Relaxed structures from a DFT study of one Bi atom on free-standing monolayer 1T-HfSe2 with two Se vacancies, one in each face and as close as they can be

They can include metastable forms and reference structures, such as a clean host or a free molecule. Learned potentials proposed many of the starting structures, and made any amorphous part.

A slab (BiHf16Se30, net moment 1 μB), relaxed in r2SCAN+rVV10:
47
Lattice="15.019 0 0 -7.5095 13.0068 0 0 0 17" pbc="T T F"
Se -0.948 5.918 6.641
Se 2.784 5.918 6.621
Se 10.284 5.941 6.593
Se -2.862 9.231 6.642
Se 0.926 9.208 6.627
Se -0.996 12.462 6.621
Se 4.607 2.662 6.744
Se 8.435 2.672 6.673
Se 6.53 5.974 6.674
Se 4.667 9.294 6.75
Se 2.87 12.405 6.749
Se 12.29 2.615 6.796
Se 8.406 9.34 6.799
Se 0.829 2.612 6.864
Se -4.835 12.421 6.865
Hf -0.973 8.112 8.116
Hf 6.496 1.629 8.246
Hf 4.656 4.814 8.246
Hf 0.955 4.908 8.246
Hf 8.406 4.855 8.201
Hf 12.138 4.902 8.173
Hf 2.769 8.041 8.178
Hf 10.312 8.064 8.175
Hf -2.784 11.383 8.247
Hf 0.836 11.388 8.177
Hf 10.28 1.617 8.255
Hf 6.538 8.098 8.258
Hf 2.695 1.558 8.444
Hf 4.382 11.204 8.537
Hf -0.958 1.925 8.66
Hf -6.323 11.219 8.663
Se -2.831 7.039 9.732
Se 4.746 0.497 9.847
Se 8.418 0.51 9.775
Se 12.179 0.473 9.795
Se 6.554 3.786 9.8
Se 10.291 3.802 9.769
Se 2.801 3.865 9.847
Se 4.648 7.038 9.776
Se 8.435 7.014 9.77
Se 0.888 7.069 9.759
Se -0.945 10.245 9.76
Se 6.496 10.315 9.796
Se 2.605 10.178 9.931
Se -0.996 4.042 9.982
Se -4.509 10.127 9.984
Bi 0.864 0.503 10.407
